Relaxed structures from a DFT study of AlMe2Cl adsorbed on TiN(111), with a full layer of F in the places of the next N

They can include metastable forms and reference structures, such as a clean host or a free molecule. Learned potentials proposed many of the starting structures, and made any amorphous part.

A slab (AlC2ClF12H6N36O12Ti48), relaxed in r2SCAN+rVV10 with the first 48 atoms held:
118
Lattice="10.3475 0 0 -5.1737 8.9612 0 0 0 30" pbc="T T F"
O 1.725 0 5
O 6.898 0 5
O -0.862 1.494 5
O 4.311 1.494 5
O 1.725 2.987 5
O 6.898 2.987 5
O -0.862 4.481 5
O 4.311 4.481 5
O -3.449 5.974 5
O 1.725 5.974 5
O -0.862 7.468 5
O 4.311 7.468 5
Ti 3.449 0 5.95
Ti 8.623 0 5.95
Ti 0.862 1.494 5.95
Ti 6.036 1.494 5.95
Ti -1.725 2.987 5.95
Ti 3.449 2.987 5.95
Ti 0.862 4.481 5.95
Ti 6.036 4.481 5.95
Ti -1.725 5.974 5.95
Ti 3.449 5.974 5.95
Ti -4.311 7.468 5.95
Ti 0.862 7.468 5.95
N 0 0 7.17
N 5.174 0 7.17
N 2.587 1.494 7.17
N 7.761 1.494 7.17
N 0 2.987 7.17
N 5.174 2.987 7.17
N -2.587 4.481 7.17
N 2.587 4.481 7.17
N 0 5.974 7.17
N 5.174 5.974 7.17
N -2.587 7.468 7.17
N 2.587 7.468 7.17
Ti 1.725 0 8.389
Ti 6.898 0 8.389
Ti -0.862 1.494 8.389
Ti 4.311 1.494 8.389
Ti 1.725 2.987 8.389
Ti 6.898 2.987 8.389
Ti -0.862 4.481 8.389
Ti 4.311 4.481 8.389
Ti -3.449 5.974 8.389
Ti 1.725 5.974 8.389
Ti -0.862 7.468 8.389
Ti 4.311 7.468 8.389
N 3.452 0.004 9.636
N 8.631 0.002 9.625
N 0.865 1.491 9.617
N 6.036 1.496 9.624
N -1.722 2.992 9.633
N 3.454 2.988 9.626
N 0.859 4.488 9.623
N 6.038 4.486 9.618
N -1.718 5.974 9.627
N 3.453 5.979 9.634
N 0.859 7.468 9.617
N 6.032 7.473 9.626
Ti -2.599 7.451 10.846
Ti 0.012 0.012 10.881
Ti 2.573 1.505 10.883
Ti 7.753 1.484 10.877
Ti 0.022 2.98 10.853
Ti 5.186 3.001 10.853
Ti 2.576 4.469 10.869
Ti 7.748 4.491 10.878
Ti 0.009 5.99 10.884
Ti 5.189 5.97 10.884
Ti 2.569 7.483 10.853
Ti 0.019 8.956 10.878
N 1.723 2.985 12.031
N 6.895 5.975 12.039
N 1.724 8.959 12.033
N 1.714 0.008 12.096
N -0.857 1.488 12.089
N 4.312 1.494 12.115
N 6.889 2.989 12.085
N -0.867 4.502 12.118
N 4.322 4.476 12.092
N 1.714 5.976 12.081
N -0.849 7.464 12.098
N 4.336 7.473 12.121
Ti 8.563 0.009 13.181
Ti 6.088 1.461 13.174
Ti 0.874 1.552 13.174
Ti 3.394 3.019 13.173
Ti 8.616 2.97 13.17
Ti 0.91 4.434 13.177
Ti 6.067 4.509 13.172
Ti -1.796 6.027 13.205
Ti 3.42 5.963 13.169
Ti -4.224 7.437 13.218
Ti 0.916 7.504 13.174
Ti -1.749 8.921 13.185
F 0.002 0.022 14.339
F 0.013 5.98 14.334
F 5.169 0.001 14.41
F 2.598 1.494 14.4
F -0.021 3.004 14.432
F 5.174 2.984 14.352
F -2.57 4.467 14.422
F 5.142 5.953 14.379
F 2.61 7.458 14.442
F 7.775 1.511 14.463
F 2.595 4.498 14.466
F -2.515 7.522 14.679
H 4.203 0.772 16.646
H -1.544 5.156 16.62
Al -2.43 7.591 16.801
H 2.513 1.199 16.945
H -0.215 6.281 16.927
C -1.266 6.073 17.144
Cl 5.824 7.228 17.059
C 3.289 0.462 17.157
H 3.501 0.532 18.231
H -1.326 5.842 18.213

A slab (AlC2ClF12H6N36O12Ti48), relaxed in r2SCAN+rVV10 with the first 48 atoms held:
118
Lattice="10.3475 0 0 -5.1737 8.9612 0 0 0 30" pbc="T T F"
O 1.725 0 5
O 6.898 0 5
O -0.862 1.494 5
O 4.311 1.494 5
O 1.725 2.987 5
O 6.898 2.987 5
O -0.862 4.481 5
O 4.311 4.481 5
O -3.449 5.974 5
O 1.725 5.974 5
O -0.862 7.468 5
O 4.311 7.468 5
Ti 3.449 0 5.95
Ti 8.623 0 5.95
Ti 0.862 1.494 5.95
Ti 6.036 1.494 5.95
Ti -1.725 2.987 5.95
Ti 3.449 2.987 5.95
Ti 0.862 4.481 5.95
Ti 6.036 4.481 5.95
Ti -1.725 5.974 5.95
Ti 3.449 5.974 5.95
Ti -4.311 7.468 5.95
Ti 0.862 7.468 5.95
N 0 0 7.17
N 5.174 0 7.17
N 2.587 1.494 7.17
N 7.761 1.494 7.17
N 0 2.987 7.17
N 5.174 2.987 7.17
N -2.587 4.481 7.17
N 2.587 4.481 7.17
N 0 5.974 7.17
N 5.174 5.974 7.17
N -2.587 7.468 7.17
N 2.587 7.468 7.17
Ti 1.725 0 8.389
Ti 6.898 0 8.389
Ti -0.862 1.494 8.389
Ti 4.311 1.494 8.389
Ti 1.725 2.987 8.389
Ti 6.898 2.987 8.389
Ti -0.862 4.481 8.389
Ti 4.311 4.481 8.389
Ti -3.449 5.974 8.389
Ti 1.725 5.974 8.389
Ti -0.862 7.468 8.389
Ti 4.311 7.468 8.389
N 8.626 0.005 9.634
N 0.858 1.498 9.625
N 6.032 1.495 9.616
N -1.717 2.989 9.625
N 3.452 2.991 9.636
N 0.865 4.478 9.616
N 6.035 4.485 9.625
N -1.722 5.979 9.634
N 3.454 5.975 9.626
N -4.309 7.472 9.618
N 0.859 7.475 9.624
N -1.718 8.96 9.626
Ti 2.576 1.476 10.847
Ti 5.182 0.016 10.882
Ti 7.741 1.51 10.854
Ti 0.012 3.001 10.88
Ti 5.192 2.982 10.878
Ti 2.573 4.492 10.881
Ti 7.754 4.469 10.876
Ti 0.023 5.965 10.854
Ti 5.186 5.991 10.855
Ti -2.6 7.478 10.879
Ti 2.577 7.455 10.87
Ti -5.158 8.956 10.882
N 6.896 2.985 12.033
N 1.724 5.97 12.031
N -3.452 8.96 12.032
N 6.884 0.004 12.083
N -0.84 1.5 12.117
N 4.324 1.489 12.097
N 1.714 2.995 12.096
N -0.853 4.472 12.09
N 4.313 4.483 12.114
N 6.888 5.981 12.092
N -0.866 7.487 12.115
N 4.324 7.465 12.095
Ti 3.375 0.049 13.203
Ti 0.948 1.458 13.207
Ti 6.083 1.535 13.178
Ti 3.427 2.948 13.184
Ti 8.561 2.998 13.178
Ti 6.09 4.449 13.176
Ti 0.877 4.539 13.178
Ti -1.728 5.952 13.17
Ti 3.395 6.007 13.174
Ti 0.909 7.419 13.176
Ti -4.279 7.51 13.186
Ti 3.42 8.95 13.167
F 0 2.99 14.346
F 0.007 8.958 14.33
F 10.298 0.016 14.384
F 7.781 1.485 14.44
F 5.157 3.007 14.414
F 2.612 4.479 14.405
F -0.018 5.988 14.435
F 5.174 5.974 14.351
F -2.545 7.445 14.411
F -2.571 4.495 14.466
F 2.594 7.487 14.466
F 2.644 1.538 14.674
H 1.02 3.487 16.627
H 5.307 1.811 16.657
Al 2.73 1.552 16.806
H 4.869 0.107 16.856
H 2.635 4.126 16.965
C 4.599 1.128 17.132
Cl -3.776 8.86 17.064
C 1.952 3.297 17.164
H 4.768 1.214 18.212
H 1.705 3.341 18.231

A slab (AlC2ClF12H6N36O12Ti48), relaxed in r2SCAN+rVV10 with the first 48 atoms held:
118
Lattice="10.3475 0 0 -5.1737 8.9612 0 0 0 30" pbc="T T F"
O 1.725 0 5
O 6.898 0 5
O -0.862 1.494 5
O 4.311 1.494 5
O 1.725 2.987 5
O 6.898 2.987 5
O -0.862 4.481 5
O 4.311 4.481 5
O -3.449 5.974 5
O 1.725 5.974 5
O -0.862 7.468 5
O 4.311 7.468 5
Ti 3.449 0 5.95
Ti 8.623 0 5.95
Ti 0.862 1.494 5.95
Ti 6.036 1.494 5.95
Ti -1.725 2.987 5.95
Ti 3.449 2.987 5.95
Ti 0.862 4.481 5.95
Ti 6.036 4.481 5.95
Ti -1.725 5.974 5.95
Ti 3.449 5.974 5.95
Ti -4.311 7.468 5.95
Ti 0.862 7.468 5.95
N 0 0 7.17
N 5.174 0 7.17
N 2.587 1.494 7.17
N 7.761 1.494 7.17
N 0 2.987 7.17
N 5.174 2.987 7.17
N -2.587 4.481 7.17
N 2.587 4.481 7.17
N 0 5.974 7.17
N 5.174 5.974 7.17
N -2.587 7.468 7.17
N 2.587 7.468 7.17
Ti 1.725 0 8.389
Ti 6.898 0 8.389
Ti -0.862 1.494 8.389
Ti 4.311 1.494 8.389
Ti 1.725 2.987 8.389
Ti 6.898 2.987 8.389
Ti -0.862 4.481 8.389
Ti 4.311 4.481 8.389
Ti -3.449 5.974 8.389
Ti 1.725 5.974 8.389
Ti -0.862 7.468 8.389
Ti 4.311 7.468 8.389
N 3.455 0.003 9.623
N 8.625 0.003 9.634
N 0.86 1.501 9.627
N 6.039 1.492 9.616
N -1.717 2.989 9.627
N 3.451 2.992 9.634
N 0.863 4.48 9.621
N 6.036 4.487 9.623
N -1.722 5.979 9.634
N 3.453 5.972 9.624
N -4.313 7.471 9.616
N 0.858 7.471 9.624
Ti 0.014 0 10.881
Ti 5.181 0.013 10.876
Ti 2.579 1.485 10.871
Ti 7.752 1.507 10.875
Ti 0.008 3.002 10.87
Ti 5.194 2.98 10.858
Ti 2.571 4.487 10.885
Ti 7.758 4.471 10.877
Ti 0.015 5.964 10.879
Ti 5.181 5.988 10.867
Ti -2.602 7.483 10.859
Ti 2.577 7.452 10.853
N 6.895 2.985 12.03
N 1.724 5.971 12.034
N -3.451 8.959 12.032
N 6.886 0.006 12.089
N -0.855 1.505 12.125
N 4.322 1.483 12.085
N 1.709 2.995 12.116
N -0.85 4.471 12.113
N 4.314 4.493 12.104
N 6.885 5.977 12.085
N -0.854 7.479 12.107
N 4.325 7.462 12.087
Ti 3.389 0.017 13.177
Ti 0.919 1.445 13.185
Ti 6.054 1.546 13.175
Ti 3.458 2.963 13.166
Ti 8.551 3.005 13.18
Ti 6.072 4.436 13.173
Ti 0.892 4.545 13.199
Ti -1.742 5.973 13.164
Ti 3.391 6.013 13.178
Ti 0.921 7.428 13.183
Ti -4.272 7.505 13.173
Ti 3.428 8.927 13.166
F 5.176 0.007 14.346
F 5.179 5.98 14.345
F 7.773 1.468 14.421
F 5.162 2.997 14.436
F -2.588 4.518 14.442
F 2.649 4.469 14.388
F -0.04 6.01 14.415
F -2.57 7.462 14.436
F 5.149 8.954 14.406
F 2.615 1.515 14.464
F -0.029 2.972 14.515
F 2.6 7.492 14.48
H 1.569 0.964 16.6
H 7.619 2.689 16.596
Al -0.137 2.927 16.744
H -0.059 0.358 16.942
H -2.274 4.366 16.934
Cl 1.178 4.587 17.012
C 0.634 1.184 17.117
C 8.343 3.324 17.108
H 0.869 1.179 18.188
H 8.206 3.139 18.181

A slab (F12N36O12Ti48), relaxed in r2SCAN+rVV10 with the first 48 atoms held:
108
Lattice="10.3475 0 0 -5.1737 8.9612 0 0 0 26" pbc="T T F"
O 1.725 0 5
O 6.898 0 5
O -0.862 1.494 5
O 4.311 1.494 5
O 1.725 2.987 5
O 6.898 2.987 5
O -0.862 4.481 5
O 4.311 4.481 5
O -3.449 5.974 5
O 1.725 5.974 5
O -0.862 7.468 5
O 4.311 7.468 5
Ti 3.449 0 5.95
Ti 8.623 0 5.95
Ti 0.862 1.494 5.95
Ti 6.036 1.494 5.95
Ti -1.725 2.987 5.95
Ti 3.449 2.987 5.95
Ti 0.862 4.481 5.95
Ti 6.036 4.481 5.95
Ti -1.725 5.974 5.95
Ti 3.449 5.974 5.95
Ti -4.311 7.468 5.95
Ti 0.862 7.468 5.95
N 0 0 7.17
N 5.174 0 7.17
N 2.587 1.494 7.17
N 7.761 1.494 7.17
N 0 2.987 7.17
N 5.174 2.987 7.17
N -2.587 4.481 7.17
N 2.587 4.481 7.17
N 0 5.974 7.17
N 5.174 5.974 7.17
N -2.587 7.468 7.17
N 2.587 7.468 7.17
Ti 1.725 0 8.389
Ti 6.898 0 8.389
Ti -0.862 1.494 8.389
Ti 4.311 1.494 8.389
Ti 1.725 2.987 8.389
Ti 6.898 2.987 8.389
Ti -0.862 4.481 8.389
Ti 4.311 4.481 8.389
Ti -3.449 5.974 8.389
Ti 1.725 5.974 8.389
Ti -0.862 7.468 8.389
Ti 4.311 7.468 8.389
N 3.452 0.005 9.635
N 8.629 0.001 9.625
N 0.863 1.494 9.617
N 6.034 1.499 9.625
N -1.722 2.992 9.635
N 3.455 2.988 9.625
N 0.86 4.487 9.625
N 6.036 4.481 9.617
N -1.719 5.975 9.625
N 3.452 5.979 9.635
N -4.314 7.474 9.625
N 0.862 7.468 9.617
Ti 0.008 0.015 10.873
Ti 2.573 1.508 10.872
Ti 7.754 1.48 10.867
Ti 0.017 2.982 10.872
Ti 5.181 3.002 10.873
Ti 2.58 4.467 10.867
Ti 7.747 4.494 10.871
Ti 0.007 5.989 10.873
Ti 5.192 5.969 10.871
Ti -2.594 7.455 10.868
Ti 2.573 7.481 10.872
Ti 0.018 8.956 10.871
N 1.723 2.985 12.032
N 6.896 5.971 12.031
N 1.723 8.959 12.032
N 1.713 0.007 12.095
N -0.852 1.487 12.093
N 4.317 1.504 12.114
N 6.887 2.993 12.095
N -0.857 4.491 12.114
N 4.323 4.474 12.094
N 1.714 5.98 12.094
N -0.851 7.461 12.094
N 4.317 7.477 12.114
Ti 8.561 0.026 13.18
Ti 0.889 1.543 13.177
Ti 6.089 1.452 13.18
Ti 3.387 3.013 13.18
Ti 8.611 2.964 13.171
Ti 0.916 4.439 13.18
Ti 6.064 4.531 13.178
Ti -1.788 6 13.18
Ti 3.438 5.952 13.171
Ti -4.258 7.425 13.18
Ti 0.89 7.517 13.177
Ti -1.736 8.939 13.171
F 0.003 0.005 14.354
F 5.156 0.012 14.434
F 2.605 1.484 14.432
F -0.018 2.999 14.434
F 5.177 2.992 14.354
F -2.568 4.47 14.433
F 0.003 5.979 14.354
F 5.155 5.986 14.435
F 2.605 7.458 14.433
F 7.773 1.515 14.481
F 2.598 4.502 14.481
F -2.575 7.489 14.481

A slab (AlC2ClF12H6N36O12Ti48), relaxed in rev-vdW-DF2 with the first 48 atoms held:
118
Lattice="10.362 0 0 -5.181 8.9737 0 0 0 30.042" pbc="T T F"
O 1.727 0 5.007
O 6.908 0 5.007
O -0.863 1.496 5.007
O 4.317 1.496 5.007
O 1.727 2.991 5.007
O 6.908 2.991 5.007
O -0.863 4.487 5.007
O 4.317 4.487 5.007
O -3.454 5.982 5.007
O 1.727 5.982 5.007
O -0.863 7.479 5.007
O 4.317 7.479 5.007
Ti 3.454 0 5.958
Ti 8.635 0 5.958
Ti 0.863 1.496 5.958
Ti 6.045 1.496 5.958
Ti -1.727 2.991 5.958
Ti 3.454 2.991 5.958
Ti 0.863 4.487 5.958
Ti 6.045 4.487 5.958
Ti -1.727 5.982 5.958
Ti 3.454 5.982 5.958
Ti -4.317 7.479 5.958
Ti 0.863 7.479 5.958
N 0 0 7.18
N 5.181 0 7.18
N 2.591 1.496 7.18
N 7.772 1.496 7.18
N 0 2.991 7.18
N 5.181 2.991 7.18
N -2.591 4.487 7.18
N 2.591 4.487 7.18
N 0 5.982 7.18
N 5.181 5.982 7.18
N -2.591 7.479 7.18
N 2.591 7.479 7.18
Ti 1.727 0 8.401
Ti 6.908 0 8.401
Ti -0.863 1.496 8.401
Ti 4.317 1.496 8.401
Ti 1.727 2.991 8.401
Ti 6.908 2.991 8.401
Ti -0.863 4.487 8.401
Ti 4.317 4.487 8.401
Ti -3.454 5.982 8.401
Ti 1.727 5.982 8.401
Ti -0.863 7.479 8.401
Ti 4.317 7.479 8.401
N 3.456 0.004 9.649
N 8.642 0.001 9.639
N 0.865 1.495 9.632
N 6.043 1.499 9.638
N -1.725 2.996 9.647
N 3.458 2.992 9.639
N 0.861 4.493 9.638
N 6.045 4.489 9.633
N -1.722 5.983 9.641
N 3.458 5.987 9.647
N -4.32 7.483 9.64
N 0.863 7.479 9.632
Ti 0.01 0.012 10.891
Ti 2.578 1.505 10.89
Ti 7.765 1.486 10.883
Ti 0.016 2.987 10.876
Ti 5.189 3.003 10.877
Ti 2.583 4.477 10.88
Ti 7.759 4.498 10.889
Ti 0.007 5.997 10.892
Ti 5.197 5.979 10.891
Ti -2.599 7.467 10.873
Ti 2.578 7.489 10.876
Ti 0.016 8.968 10.888
N 1.718 0.005 12.112
N 6.908 -0.001 12.057
N -0.858 1.49 12.104
N 4.319 1.498 12.129
N 1.726 2.99 12.056
N 6.901 2.994 12.102
N -0.864 4.502 12.131
N 4.325 4.483 12.106
N 1.718 5.985 12.101
N 6.906 5.984 12.064
N -0.854 7.474 12.112
N 4.332 7.484 12.133
Ti 8.583 0.016 13.199
Ti 0.878 1.541 13.192
Ti 6.09 1.467 13.194
Ti 3.406 3.018 13.194
Ti 8.626 2.971 13.191
Ti 0.907 4.45 13.196
Ti 6.067 4.516 13.191
Ti -1.781 6.014 13.209
Ti 3.434 5.966 13.192
Ti -4.262 7.45 13.218
Ti 0.9 7.514 13.192
Ti -1.743 8.948 13.198
F 0 0.02 14.383
F 2.6 1.496 14.445
F 5.182 2.991 14.396
F 0.01 5.989 14.387
F 5.16 5.969 14.431
F 5.176 0.004 14.452
F 7.779 1.51 14.498
F -0.015 3.005 14.462
F -2.579 4.475 14.456
F 2.596 4.499 14.499
F 2.605 7.471 14.466
F -2.552 7.508 14.629
H 4.342 0.584 16.805
H -1.892 5.058 16.802
H 2.673 1.19 16.991
H -0.411 6.045 16.95
Al -2.497 7.573 17.03
Cl 5.736 7.37 17.191
C 3.376 0.405 17.3
C -1.454 5.943 17.286
H 3.547 0.535 18.383
H -1.423 5.728 18.368

A slab (AlC2ClF12H6N36O12Ti48), relaxed in vdW-DF2 with the first 48 atoms held:
118
Lattice="10.6041 0 0 -5.3021 9.1834 0 0 0 30.744" pbc="T T F"
O 1.768 0 5.124
O 7.069 0 5.124
O -0.883 1.531 5.124
O 4.418 1.531 5.124
O 1.768 3.061 5.124
O 7.069 3.061 5.124
O -0.883 4.592 5.124
O 4.418 4.592 5.124
O -3.535 6.122 5.124
O 1.768 6.122 5.124
O -0.883 7.653 5.124
O 4.418 7.653 5.124
Ti 3.534 0 6.098
Ti 8.837 0 6.098
Ti 0.883 1.531 6.098
Ti 6.186 1.531 6.098
Ti -1.768 3.061 6.098
Ti 3.534 3.061 6.098
Ti 0.883 4.592 6.098
Ti 6.186 4.592 6.098
Ti -1.768 6.122 6.098
Ti 3.534 6.122 6.098
Ti -4.418 7.653 6.098
Ti 0.883 7.653 6.098
N 0 0 7.348
N 5.302 0 7.348
N 2.651 1.531 7.348
N 7.953 1.531 7.348
N 0 3.061 7.348
N 5.302 3.061 7.348
N -2.651 4.592 7.348
N 2.651 4.592 7.348
N 0 6.122 7.348
N 5.302 6.122 7.348
N -2.651 7.653 7.348
N 2.651 7.653 7.348
Ti 1.768 0 8.597
Ti 7.069 0 8.597
Ti -0.883 1.531 8.597
Ti 4.418 1.531 8.597
Ti 1.768 3.061 8.597
Ti 7.069 3.061 8.597
Ti -0.883 4.592 8.597
Ti 4.418 4.592 8.597
Ti -3.535 6.122 8.597
Ti 1.768 6.122 8.597
Ti -0.883 7.653 8.597
Ti 4.418 7.653 8.597
N 3.537 0.004 9.869
N 8.843 0.002 9.862
N 0.886 1.528 9.855
N 6.185 1.532 9.861
N -1.766 3.065 9.867
N 3.537 3.062 9.862
N 0.883 4.598 9.86
N 6.187 4.596 9.856
N -1.762 6.122 9.863
N 3.538 6.126 9.868
N 0.88 7.654 9.855
N 6.182 7.657 9.862
Ti 2.639 1.54 11.149
Ti 7.946 1.523 11.143
Ti 0.018 3.055 11.113
Ti 5.312 3.073 11.115
Ti 2.645 4.584 11.142
Ti 7.943 4.6 11.147
Ti -2.66 7.641 11.107
Ti 2.635 7.664 11.113
Ti 0.014 9.179 11.148
Ti 0.009 0.01 11.152
Ti 0.007 6.134 11.151
Ti 5.315 6.119 11.15
N 1.76 0.007 12.391
N 7.069 -0.001 12.354
N -0.88 1.528 12.387
N 4.418 1.529 12.41
N 1.766 3.061 12.353
N 7.064 3.062 12.384
N -0.887 4.606 12.411
N 4.423 4.589 12.389
N 1.762 6.123 12.383
N 7.066 6.121 12.358
N -0.873 7.651 12.394
N 4.435 7.656 12.413
Ti 8.793 0.003 13.503
Ti 6.219 1.518 13.496
Ti 0.887 1.575 13.498
Ti 8.837 3.045 13.495
Ti 3.505 3.081 13.496
Ti 0.913 4.558 13.5
Ti 6.198 4.602 13.493
Ti 3.513 6.119 13.498
Ti -1.819 6.169 13.514
Ti -4.348 7.635 13.527
Ti 0.928 7.675 13.498
Ti -1.794 9.143 13.506
F -0.001 0.02 14.697
F 5.299 0 14.749
F 5.301 3.059 14.727
F 0.006 6.13 14.71
F 5.292 6.111 14.734
F 2.656 1.53 14.752
F 7.959 1.54 14.794
F -0.012 3.074 14.778
F -2.643 4.586 14.754
F 2.655 4.6 14.795
F 2.665 7.649 14.787
F -2.614 7.67 14.947
H 4.58 0.29 17.221
H 2.992 1.079 17.247
H -2.24 5.132 17.209
H -0.674 5.962 17.218
Al -2.585 7.691 17.44
C -1.68 5.962 17.646
Cl 5.862 7.666 17.556
C 3.58 0.257 17.662
H 3.696 0.456 18.734
H -1.572 5.746 18.716

A slab (F12N36O12Ti48), relaxed in rev-vdW-DF2 with the first 48 atoms held:
108
Lattice="10.362 0 0 -5.181 8.9737 0 0 0 30.042" pbc="T T F"
O 1.727 0 5.007
O 6.908 0 5.007
O -0.863 1.496 5.007
O 4.317 1.496 5.007
O 1.727 2.991 5.007
O 6.908 2.991 5.007
O -0.863 4.487 5.007
O 4.317 4.487 5.007
O -3.454 5.982 5.007
O 1.727 5.982 5.007
O -0.863 7.479 5.007
O 4.317 7.479 5.007
Ti 3.454 0 5.958
Ti 8.635 0 5.958
Ti 0.863 1.496 5.958
Ti 6.045 1.496 5.958
Ti -1.727 2.991 5.958
Ti 3.454 2.991 5.958
Ti 0.863 4.487 5.958
Ti 6.045 4.487 5.958
Ti -1.727 5.982 5.958
Ti 3.454 5.982 5.958
Ti -4.317 7.479 5.958
Ti 0.863 7.479 5.958
N 0 0 7.18
N 5.181 0 7.18
N 2.591 1.496 7.18
N 7.772 1.496 7.18
N 0 2.991 7.18
N 5.181 2.991 7.18
N -2.591 4.487 7.18
N 2.591 4.487 7.18
N 0 5.982 7.18
N 5.181 5.982 7.18
N -2.591 7.479 7.18
N 2.591 7.479 7.18
Ti 1.727 0 8.401
Ti 6.908 0 8.401
Ti -0.863 1.496 8.401
Ti 4.317 1.496 8.401
Ti 1.727 2.991 8.401
Ti 6.908 2.991 8.401
Ti -0.863 4.487 8.401
Ti 4.317 4.487 8.401
Ti -3.454 5.982 8.401
Ti 1.727 5.982 8.401
Ti -0.863 7.479 8.401
Ti 4.317 7.479 8.401
N 3.456 0.004 9.647
N 8.64 0.001 9.639
N 0.864 1.496 9.633
N 6.043 1.5 9.639
N -1.725 2.995 9.646
N 3.459 2.992 9.639
N 0.862 4.492 9.639
N 6.045 4.488 9.633
N -1.722 5.984 9.639
N 3.456 5.987 9.647
N -4.319 7.483 9.639
N 0.864 7.479 9.633
Ti 0.007 0.012 10.887
Ti 2.58 1.506 10.884
Ti 7.766 1.486 10.88
Ti 0.014 2.987 10.885
Ti 5.188 3.003 10.887
Ti 2.585 4.478 10.881
Ti 7.761 4.497 10.885
Ti 0.007 5.994 10.886
Ti 5.195 5.978 10.884
Ti -2.596 7.469 10.88
Ti 2.58 7.488 10.885
Ti 0.014 8.97 10.885
N 1.719 0.005 12.107
N -0.856 1.491 12.107
N 4.322 1.503 12.125
N 1.726 2.99 12.062
N 6.9 2.996 12.107
N -0.859 4.494 12.126
N 4.326 4.482 12.107
N 1.719 5.987 12.107
N 6.907 5.981 12.062
N -0.855 7.474 12.107
N 4.322 7.485 12.126
N 1.726 8.973 12.062
Ti 8.589 0.02 13.195
Ti 0.884 1.532 13.194
Ti 6.085 1.466 13.195
Ti 3.408 3.011 13.195
Ti 8.624 2.973 13.191
Ti 0.904 4.457 13.195
Ti 6.066 4.523 13.194
Ti -1.774 6.003 13.195
Ti 3.443 5.965 13.191
Ti -4.276 7.448 13.195
Ti 0.885 7.514 13.194
Ti -1.738 8.956 13.191
F 0.002 0.004 14.403
F 5.183 2.996 14.404
F 0.002 5.987 14.403
F 5.17 0.009 14.463
F 2.604 1.491 14.464
F 7.779 1.508 14.5
F -0.011 3.001 14.463
F -2.576 4.482 14.464
F 2.598 4.5 14.5
F 5.17 5.992 14.463
F -2.583 7.491 14.499
F 2.605 7.474 14.464

A slab (F12N36O12Ti48), relaxed in vdW-DF2 with the first 48 atoms held:
108
Lattice="10.6041 0 0 -5.3021 9.1834 0 0 0 30.744" pbc="T T F"
O 1.768 0 5.124
O 7.069 0 5.124
O -0.883 1.531 5.124
O 4.418 1.531 5.124
O 1.768 3.061 5.124
O 7.069 3.061 5.124
O -0.883 4.592 5.124
O 4.418 4.592 5.124
O -3.535 6.122 5.124
O 1.768 6.122 5.124
O -0.883 7.653 5.124
O 4.418 7.653 5.124
Ti 3.534 0 6.098
Ti 8.837 0 6.098
Ti 0.883 1.531 6.098
Ti 6.186 1.531 6.098
Ti -1.768 3.061 6.098
Ti 3.534 3.061 6.098
Ti 0.883 4.592 6.098
Ti 6.186 4.592 6.098
Ti -1.768 6.122 6.098
Ti 3.534 6.122 6.098
Ti -4.418 7.653 6.098
Ti 0.883 7.653 6.098
N 0 0 7.348
N 5.302 0 7.348
N 2.651 1.531 7.348
N 7.953 1.531 7.348
N 0 3.061 7.348
N 5.302 3.061 7.348
N -2.651 4.592 7.348
N 2.651 4.592 7.348
N 0 6.122 7.348
N 5.302 6.122 7.348
N -2.651 7.653 7.348
N 2.651 7.653 7.348
Ti 1.768 0 8.597
Ti 7.069 0 8.597
Ti -0.883 1.531 8.597
Ti 4.418 1.531 8.597
Ti 1.768 3.061 8.597
Ti 7.069 3.061 8.597
Ti -0.883 4.592 8.597
Ti 4.418 4.592 8.597
Ti -3.535 6.122 8.597
Ti 1.768 6.122 8.597
Ti -0.883 7.653 8.597
Ti 4.418 7.653 8.597
N 3.537 0.004 9.867
N 8.841 0.001 9.861
N 0.884 1.532 9.856
N 6.184 1.534 9.861
N -1.765 3.064 9.866
N 3.539 3.062 9.861
N 0.882 4.595 9.861
N 6.186 4.593 9.856
N -1.764 6.123 9.861
N 3.537 6.125 9.867
N -4.419 7.657 9.861
N 0.884 7.654 9.856
Ti 0.006 0.009 11.138
Ti 2.642 1.539 11.136
Ti 7.948 1.524 11.131
Ti 0.012 3.058 11.14
Ti 5.308 3.071 11.141
Ti 2.646 4.585 11.132
Ti 7.944 4.6 11.136
Ti 0.006 6.131 11.138
Ti 5.314 6.119 11.136
Ti -2.655 7.646 11.135
Ti 2.642 7.661 11.14
Ti 0.012 9.18 11.137
N 1.762 0.004 12.388
N 7.068 -0.001 12.362
N -0.878 1.529 12.39
N 4.422 1.536 12.405
N 1.767 3.06 12.362
N 7.064 3.065 12.388
N -0.881 4.597 12.405
N 4.425 4.59 12.39
N 1.762 6.126 12.388
N 7.068 6.121 12.362
N -0.877 7.651 12.39
N 4.422 7.658 12.405
Ti 8.805 0.017 13.498
Ti 6.218 1.512 13.498
Ti 0.9 1.552 13.498
Ti 8.825 3.047 13.495
Ti 3.502 3.077 13.498
Ti 0.916 4.574 13.498
Ti 6.202 4.615 13.498
Ti -1.799 6.137 13.498
Ti 3.525 6.107 13.495
Ti -4.388 7.634 13.498
Ti 0.898 7.675 13.497
Ti -1.777 9.17 13.495
F 0.001 0.003 14.729
F 5.303 3.064 14.729
F 0.002 6.124 14.729
F 5.295 0.007 14.767
F 2.661 1.528 14.771
F 7.959 1.539 14.8
F -0.006 3.068 14.766
F -2.641 4.59 14.771
F 2.657 4.6 14.799
F 5.295 6.129 14.767
F -2.646 7.661 14.798
F 2.661 7.652 14.769
